Relaxed point defects in Al2CO (R-3m)

Each is one defect in a periodic cell, named by the atoms that it adds and removes. Nearby atoms may have rearranged, and its site needn't be the most stable one. Unless it was free, the lattice is the bulk crystal's, which may come from another functional.

One interstitial Ca atom (Al48C24CaO24, charge +2), loosely relaxed in r2SCAN:
97
Lattice="-9.1875 -5.3044 0 -9.1875 5.3044 0 3.0625 -3.5363 -9.7519" pbc="T T T"
Al -7.651 -6.158 -9.738
Al -10.685 -6.122 -9.739
Al -12.254 -3.559 -9.698
Al -9.188 -3.519 -9.731
Al -6.24 -3.458 -9.654
Al 0.11 -3.474 -9.674
Al -7.661 -0.86 -9.722
Al -4.635 -0.814 -9.716
Al -6.126 1.774 -9.725
Al -4.678 -6.252 -9.61
Al -10.638 -0.955 -9.62
Ca -3.075 -3.466 -9.409
O -6.166 -5.266 -8.778
O -9.17 -5.244 -8.827
O -13.794 -2.682 -8.8
O -10.709 -2.687 -8.805
O -7.713 -2.625 -8.757
O 1.593 -2.645 -8.788
O -1.199 -2.47 -8.768
O -9.148 0.013 -8.776
O -6.153 0.051 -8.783
O -3.061 -5.66 -8.743
O -4.938 -2.454 -8.721
O -3.078 0.081 -8.75
Al -9.192 -5.282 -6.957
Al -3.061 -5.373 -6.944
Al -6.144 -5.298 -6.91
Al -13.785 -2.65 -6.928
Al -10.717 -2.651 -6.932
Al -7.655 -2.63 -6.873
Al -4.68 -2.591 -6.882
Al -1.454 -2.595 -6.949
Al 1.545 -2.639 -6.93
Al -9.173 0.016 -6.907
Al -6.125 0.009 -6.88
Al -3.062 0.033 -6.911
C -3.065 -3.516 -6.312
C -7.677 -6.184 -6.165
C -13.798 -0.89 -6.154
C -10.706 -0.879 -6.15
C -12.244 -3.504 -6.143
C -9.185 -3.522 -6.109
C -6.144 -3.54 -6.058
C -7.651 -0.864 -6.052
C -1.522 -0.847 -6.149
C -9.176 1.786 -6.14
C -6.123 1.771 -6.089
C -4.591 -0.845 -6.038
Al -7.692 -4.493 -4.904
Al -4.588 -4.494 -4.927
Al -10.675 -4.394 -4.86
Al -15.311 -1.811 -4.852
Al -12.249 -1.774 -4.876
Al -9.269 -1.743 -4.895
Al -2.984 -1.727 -4.928
Al 0.012 -1.743 -4.882
Al -10.741 0.912 -4.893
Al -7.729 0.967 -4.888
Al -4.519 0.966 -4.886
Al -6.139 -1.763 -4.77
C -6.133 -5.451 -3.651
C -9.15 -5.287 -3.561
C -13.771 -2.694 -3.56
C -10.675 -2.61 -3.565
C -1.582 -2.617 -3.608
C -12.293 0.023 -3.61
C -9.299 0.076 -3.642
C -2.952 0.075 -3.639
C -7.668 2.613 -3.564
C -7.573 -2.613 -3.36
C -4.673 -2.623 -3.397
C -6.128 -0.096 -3.169
Al -6.125 -3.818 -2.892
Al -12.196 -3.492 -2.786
Al -16.856 -0.934 -2.777
Al -13.774 -0.927 -2.795
Al -1.489 -0.861 -2.793
Al -10.77 -0.845 -2.794
Al -7.924 -0.766 -2.821
Al -4.334 -0.778 -2.837
Al -12.272 1.78 -2.769
Al -9.247 1.816 -2.795
Al -9.166 -3.521 -2.744
Al -6.128 1.784 -2.689
Al -6.132 -1.78 -1.942
O -6.117 -3.512 -0.985
O -12.164 -3.498 -0.938
O -9.204 -3.542 -0.866
O -7.694 -1.116 -0.935
O -4.557 -1.127 -0.945
O -1.533 -0.858 -0.908
O -16.863 -0.849 -0.901
O -13.777 -0.845 -0.916
O -10.719 -0.827 -0.908
O -12.229 1.752 -0.881
O -9.271 1.811 -0.933
O -6.132 2.062 -0.865

One interstitial Ca atom (Al48C24CaO24), loosely relaxed in r2SCAN:
97
Lattice="-9.1875 -5.3044 0 -9.1875 5.3044 0 3.0625 -3.5363 -9.7519" pbc="T T T"
Al -4.672 -6.333 -9.668
Al -7.633 -6.131 -9.723
Al -12.322 -3.675 -9.686
Al -9.198 -3.524 -9.718
Al -6.203 -3.471 -9.716
Al -4.677 -0.87 -9.729
Al -7.743 -0.845 -9.731
Al -6.163 1.736 -9.706
Ca -3.045 -3.477 -9.051
O -6.166 -5.304 -8.769
O -9.135 -5.218 -8.796
O -10.731 -2.73 -8.803
O -7.731 -2.621 -8.784
O 1.583 -2.643 -8.793
O -6.209 0.027 -8.773
O -9.214 0.074 -8.845
O -13.919 -2.752 -8.744
O -4.977 -2.445 -8.708
O -1.14 -2.394 -8.741
O -3.096 0.026 -8.739
O -3.218 -5.788 -8.637
Al -9.19 0.03 -6.965
Al -3.097 -5.4 -6.87
Al -9.164 -5.27 -6.94
Al -6.137 -5.297 -6.897
Al -13.816 -2.624 -6.913
Al -10.725 -2.63 -6.946
Al -7.665 -2.634 -6.904
Al -4.712 -2.575 -6.872
Al -1.374 -2.56 -6.946
Al 1.558 -2.64 -6.918
Al -6.137 0.014 -6.892
Al -3.06 0.031 -6.907
C -3.033 -3.488 -6.484
C -12.256 -3.481 -6.175
C -1.503 -0.834 -6.153
C -7.661 -6.181 -6.131
C -9.195 -3.51 -6.135
C -6.155 -3.537 -6.077
C -13.824 -0.883 -6.056
C -10.699 -0.867 -6.133
C -7.666 -0.864 -6.106
C -4.598 -0.831 -6.059
C -9.153 1.779 -6.113
C -6.125 1.768 -6.063
Al -2.957 -1.783 -4.98
Al -10.657 -4.389 -4.89
Al -9.237 -1.764 -4.9
Al -10.677 0.882 -4.876
Al -7.706 0.94 -4.867
Al -4.504 1.006 -4.922
Al -4.673 -4.463 -4.798
Al -7.649 -4.42 -4.815
Al -15.313 -1.769 -4.807
Al -12.239 -1.776 -4.831
Al -6.163 -1.77 -4.774
Al 0.048 -1.722 -4.848
C -2.899 0.11 -3.735
C -9.141 -5.301 -3.558
C -10.68 -2.609 -3.575
C -4.567 -2.648 -3.619
C -1.549 -2.63 -3.618
C -12.264 0.01 -3.598
C -9.24 0.061 -3.607
C -6.119 -5.314 -3.533
C -13.769 -2.684 -3.53
C -7.647 -2.663 -3.528
C -7.639 2.639 -3.536
C -6.132 -0.11 -3.26
Al -4.292 -0.801 -3.039
Al -12.19 -3.506 -2.775
Al -9.186 -3.536 -2.767
Al -13.777 -0.9 -2.764
Al -10.736 -0.85 -2.788
Al -7.864 -0.896 -2.832
Al -1.494 -0.856 -2.817
Al -12.251 1.776 -2.797
Al -9.212 1.812 -2.787
Al -6.111 -3.561 -2.709
Al -16.828 -0.894 -2.741
Al -6.114 1.768 -2.678
Al -5.88 -1.128 -1.518
O -4.27 -0.29 -1.222
O -6.313 -3.91 -0.885
O -9.202 -3.536 -0.894
O -12.095 -3.374 -0.942
O -16.915 -0.945 -0.874
O -13.764 -0.913 -0.896
O -7.767 -0.946 -0.898
O -1.503 -0.853 -0.938
O -10.706 -0.82 -0.911
O -12.287 1.731 -0.916
O -9.29 1.811 -0.938
O -6.149 1.977 -0.839
Al -13.717 -2.617 -0.008
Al -2.983 0.113 -0.021
Al -14.018 2.426 -0.02

One interstitial Ca atom (Al48C24CaO24, charge +1, atomic moments summing to 0.5 μB), loosely relaxed in r2SCAN:
97
Lattice="-9.1875 -5.3044 0 -9.1875 5.3044 0 3.0625 -3.5363 -9.7519" pbc="T T T"
Al -6.134 -8.817 -9.719
Al -10.698 -6.121 -9.733
Al -7.642 -6.133 -9.741
Al -12.233 -3.555 -9.727
Al -9.202 -3.525 -9.732
Al 0.11 -3.437 -9.665
Al -7.696 -0.785 -9.717
Al -4.653 -0.768 -9.723
Al -4.648 -6.295 -9.578
Al -10.642 -0.972 -9.637
Ca -3.129 -3.49 -9.474
O -9.19 -5.254 -8.811
O -6.152 -5.29 -8.81
O -13.788 -2.691 -8.79
O -10.679 -2.702 -8.787
O -7.723 -2.593 -8.778
O 1.583 -2.627 -8.771
O -1.235 -2.487 -8.778
O -9.159 0.03 -8.771
O -6.167 0.125 -8.752
O -3.008 -5.709 -8.715
O -4.941 -2.369 -8.729
O -3.079 0.102 -8.746
Al -9.196 -5.29 -6.954
Al -1.464 -2.61 -6.957
Al -3.041 -5.377 -6.942
Al -6.143 -5.293 -6.946
Al -13.782 -2.649 -6.92
Al -10.701 -2.649 -6.918
Al -7.652 -2.629 -6.89
Al -4.688 -2.572 -6.899
Al 1.546 -2.642 -6.916
Al -9.174 0.011 -6.897
Al -6.124 0.022 -6.873
Al -3.063 0.039 -6.909
C -3.08 -3.514 -6.321
C -7.673 -6.181 -6.168
C -13.796 -0.884 -6.165
C -1.528 -0.857 -6.152
C -12.24 -3.5 -6.134
C -9.174 -3.527 -6.112
C -6.143 -3.54 -6.082
C -10.696 -0.886 -6.127
C -7.646 -0.866 -6.06
C -9.176 1.781 -6.134
C -6.12 1.774 -6.076
C -4.592 -0.837 -6.032
Al -7.692 -4.488 -4.917
Al -4.589 -4.488 -4.948
Al -10.667 -4.391 -4.857
Al -15.312 -1.821 -4.859
Al -12.239 -1.773 -4.871
Al 0.01 -1.759 -4.875
Al -2.987 -1.73 -4.931
Al -10.739 0.906 -4.884
Al -4.519 0.968 -4.878
Al -6.169 -1.756 -4.763
Al -9.223 -1.739 -4.845
Al -7.723 0.932 -4.844
C -6.134 -5.484 -3.672
C -9.3 0.062 -3.652
C -9.155 -5.297 -3.565
C -13.768 -2.701 -3.556
C -10.671 -2.618 -3.554
C -1.587 -2.624 -3.611
C -12.299 0.026 -3.616
C -2.944 0.079 -3.641
C -7.672 2.602 -3.562
C -7.575 -2.612 -3.381
C -4.688 -2.626 -3.41
C -6.144 -0.108 -3.155
Al -6.136 -3.864 -2.91
Al -12.193 -3.493 -2.777
Al -16.862 -0.944 -2.782
Al -13.771 -0.935 -2.798
Al -1.494 -0.866 -2.79
Al -10.782 -0.847 -2.792
Al -4.329 -0.762 -2.84
Al -12.283 1.783 -2.775
Al -9.248 1.809 -2.767
Al -9.153 -3.529 -2.742
Al -6.132 1.776 -2.684
Al -7.972 -0.708 -2.615
Al -6.089 -1.846 -1.996
O -6.034 -3.651 -1.001
O -4.551 -1.158 -0.972
O -9.207 -3.57 -0.87
O -12.17 -3.499 -0.93
O -7.445 -1.402 -0.94
O -13.777 -0.862 -0.919
O -16.866 -0.833 -0.906
O -10.826 -0.847 -0.918
O -1.564 -0.809 -0.903
O -12.24 1.761 -0.888
O -9.338 2.057 -0.931
O -6.133 2.085 -0.869
Al -9.329 0.228 -0.01
